Relaxed point defects in Ho3GeSi4 (P-62c)

Each is one defect in a periodic cell, named by the atoms that it adds and removes. Nearby atoms may have rearranged, and its site needn't be the most stable one. Unless it was free, the lattice is the bulk crystal's, which may come from another functional.

One Si vacancy (Ge6Ho18Si23), relaxed in r2SCAN:
47
Lattice="6.646 0 -8.2625 -3.323 5.7556 -8.2625 3.323 5.7556 8.2625" pbc="T T T"
Si 3.401 5.805 -14.457
Si 4.216 7.979 -10.351
Si 4.839 3.885 -10.347
Si 0.954 5.386 -10.304
Si 3.326 5.748 -10.315
Ho 5.513 1.876 -8.295
Ho 5.524 5.745 -8.256
Ho 2.235 7.657 -8.26
Ho 5.555 9.62 -8.264
Ho 2.258 3.846 -8.244
Ho -1.133 5.733 -8.238
Si 4.341 3.593 -6.196
Ge 6.823 3.632 -6.193
Ge -0.015 3.807 -6.194
Si 3.334 5.774 -6.193
Si 0.974 6.051 -6.196
Si 4.838 7.64 -6.2
Ge 3.326 9.583 -6.202
Ho 5.513 1.874 -4.089
Ho 2.261 3.846 -4.137
Ho -1.133 5.745 -4.148
Ho 5.523 5.74 -4.147
Ho 2.228 7.658 -4.136
Ho 5.55 9.628 -4.136
Si 4.827 3.887 -2.056
Si 0.957 5.39 -2.086
Si 7.614 5.418 -2.065
Si 3.332 5.768 -2.074
Ge 0.012 7.676 -2.086
Ge 6.642 7.686 -2.077
Si 4.189 8.022 -2.062
Si 1.528 9.64 -2.051
Ge 3.322 1.918 -2.033
Si 0.88 2.256 -2.043
Ho 2.258 3.913 -0.014
Ho 5.536 5.768 0.003
Ho 2.22 7.645 0.004
Si 4.213 3.571 2.069
Si 3.337 5.778 2.066
Si 0.967 6.014 2.067
Si 7.651 6.072 2.068
Si 4.824 7.635 2.077
Si 0.854 9.254 2.066
Ho 2.256 3.905 4.146
Ho 5.539 5.76 4.139
Ho 2.228 7.646 4.129
Si 3.343 5.762 6.197
